Relaxed structures from a DFT study of the 180° domain wall on (010) in polar orthorhombic (Pca21) HfO2

They can include metastable forms and reference structures, such as a clean host or a free molecule. Learned potentials proposed many of the starting structures, and made any amorphous part.

The unit cell (HfO2), relaxed in r2SCAN+rVV10:
{"group": "Pca2_1", "cell": {"a": 5.074, "b": 4.867, "c": 5.148}, "sites": [["Hf", "4a", 0.034, 0.7704, 0.9998], ["O", "4a", 0.1257, 0.579, 0.6301], ["O", "4a", 0.2417, 0.0482, 0.2501]]}

The unit cell (HfO2), relaxed in LDA:
{"group": "Pca2_1", "cell": {"a": 5.027, "b": 4.828, "c": 5.108}, "sites": [["Hf", "4a", 0.0345, 0.7708, 0.9998], ["O", "4a", 0.1257, 0.5789, 0.6319], ["O", "4a", 0.2416, 0.0486, 0.2483]]}

The unit cell (HfO2), relaxed in HSE06:
{"group": "Pca2_1", "cell": {"a": 5.088, "b": 4.883, "c": 5.161}, "sites": [["Hf", "4a", 0.0336, 0.7695, 0.9978], ["O", "4a", 0.1293, 0.5756, 0.634], ["O", "4a", 0.2398, 0.0455, 0.2482]]}

The unit cell (HfO2), relaxed in r2SCAN:
{"group": "Pca2_1", "cell": {"a": 5.089, "b": 4.879, "c": 5.161}, "sites": [["Hf", "4a", 0.0338, 0.77, 0.9991], ["O", "4a", 0.1274, 0.5772, 0.6317], ["O", "4a", 0.2405, 0.047, 0.2492]]}

The unit cell (HfO2), relaxed in PBEsol:
{"group": "Pca2_1", "cell": {"a": 5.071, "b": 4.867, "c": 5.149}, "sites": [["Hf", "4a", 0.0343, 0.7704, 0.9996], ["O", "4a", 0.1266, 0.5781, 0.6319], ["O", "4a", 0.241, 0.0479, 0.2485]]}
